Relaxed structures: Al0.3125Ga0.6875As0.3125Sb0.6875/Al0.8125Ga0.1875As0.1875Sb0.8125 on GaSb(001)

Each layer is strained to the substrate's lattice, and an alloy is one quasirandom cell.

Bulk Al0.3125Ga0.6875As0.3125Sb0.6875, strained in its (001) plane (5 Al, 5 As, 11 Ga and 11 Sb atoms), relaxed in r2SCAN+rVV10:
32
Lattice="8.6394 0 0 0 8.6394 0 0 0 11.7211" pbc="T T T"
Ga 8.632 4.328 0.593
Ga 4.32 4.429 0.648
Al 8.534 8.624 0.625
Ga 4.419 8.542 0.695
Sb 2.148 4.339 2.119
Sb 6.486 4.337 2.118
Sb 2.155 8.617 2.125
As 6.496 8.607 2.092
Al 6.478 2.04 3.509
Ga 6.496 6.569 3.547
Ga 2.17 2.175 3.633
Ga 2.148 6.46 3.661
Sb 4.356 2.167 5.127
Sb 8.61 2.169 5.114
Sb 4.356 6.474 5.125
Sb 8.605 6.475 5.121
Al 8.634 8.629 6.625
Al 4.32 0.001 6.654
Ga 4.438 4.323 6.699
Ga 8.526 4.338 6.671
Sb 2.144 4.33 8.128
As 6.501 4.34 8.142
Sb 2.139 8.623 8.159
Sb 6.494 8.631 8.16
Al 6.584 2.275 9.543
Ga 2.053 2.158 9.637
Ga 6.494 6.391 9.605
Ga 2.151 6.477 9.694
Sb 4.337 2.171 10.99
As 8.604 2.168 11.004
As 4.348 6.477 10.979
As 8.613 6.467 10.996

A superlattice of the two layers (27 Al, 11 As, 21 Ga and 37 Sb atoms), relaxed in r2SCAN:
96
Lattice="8.6394 0 0 0 8.6394 0 0 0 35.6246" pbc="T T T"
Ga 0.018 4.319 0.634
Ga 4.297 4.331 0.634
Al 8.561 0 0.748
Ga 4.376 8.637 0.733
Sb 6.474 4.318 2.113
As 6.465 8.632 2.13
Sb 2.166 0.002 2.233
Sb 2.162 4.316 2.168
Al 6.475 2.052 3.557
Ga 6.469 6.561 3.555
Ga 2.172 2.189 3.72
Ga 2.172 6.448 3.703
Sb 8.598 6.469 5.125
Sb 4.366 2.173 5.185
Sb 8.602 2.174 5.166
Sb 4.363 6.467 5.175
Al 8.632 8.618 6.648
Ga 4.444 4.323 6.746
Ga 8.523 4.346 6.703
Al 4.325 8.637 6.694
Sb 2.143 4.331 8.161
As 6.506 4.341 8.173
Sb 2.138 8.618 8.189
Sb 6.5 8.626 8.189
Al 6.588 2.276 9.562
Ga 6.497 6.387 9.628
Ga 2.052 2.156 9.669
Ga 2.151 6.473 9.728
Sb 4.35 2.174 11.014
As 8.594 2.17 11.027
As 4.361 6.469 11.002
As 8.604 6.462 11.02
Ga 8.624 4.328 12.344
Ga 4.331 4.429 12.404
Ga 4.437 8.536 12.426
Al 8.518 8.622 12.352
Sb 2.146 4.342 13.85
Sb 2.15 8.614 13.788
Sb 6.491 4.336 13.903
As 6.501 8.602 13.86
Al 6.483 2.027 15.291
Ga 2.17 2.139 15.301
Ga 2.134 6.498 15.347
Ga 6.507 6.576 15.342
Sb 0.03 2.135 16.838
Sb 4.301 2.134 16.84
Sb 4.298 6.502 16.844
Sb 0.021 6.504 16.896
Al 0.127 0.015 18.424
Al 0.093 4.306 18.389
Al 4.23 4.317 18.376
Ga 4.21 8.638 18.385
As 2.176 0.002 19.834
Sb 6.468 0.005 19.808
As 2.167 4.317 19.791
Sb 6.476 4.314 19.85
Al 2.169 6.475 21.147
Al 2.172 2.164 21.152
Al 6.475 2.135 21.363
Al 6.478 6.504 21.352
Sb 0.065 2.137 22.786
Sb 4.263 2.146 22.807
Sb 0.064 6.504 22.783
Sb 4.264 6.494 22.799
Al 0.021 4.321 24.285
Ga 4.293 4.322 24.297
Al 0.124 0 24.374
Ga 4.208 8.638 24.364
As 2.163 0 25.807
Sb 6.473 0 25.811
Sb 2.164 4.322 25.827
Sb 6.47 4.321 25.816
Al 2.162 2.046 27.225
Al 2.162 6.595 27.227
Al 6.471 2.155 27.371
Al 6.471 6.486 27.372
Sb 0.058 2.144 28.835
Sb 4.255 2.142 28.846
Sb 0.057 6.498 28.839
Sb 4.255 6.499 28.847
Al 0.116 0.003 30.397
Ga 4.215 0.001 30.388
Al 0.145 4.32 30.37
Al 4.17 4.321 30.378
As 2.163 0.002 31.82
Sb 6.474 0.004 31.8
Sb 6.477 4.318 31.755
As 2.158 4.32 31.855
Al 2.165 2.139 33.176
Al 2.158 6.503 33.166
Al 6.47 2.171 33.307
Al 6.482 6.471 33.297
Sb 0.025 2.139 34.776
Sb 4.29 2.145 34.788
Sb 0.029 6.499 34.777
Sb 4.292 6.505 34.771
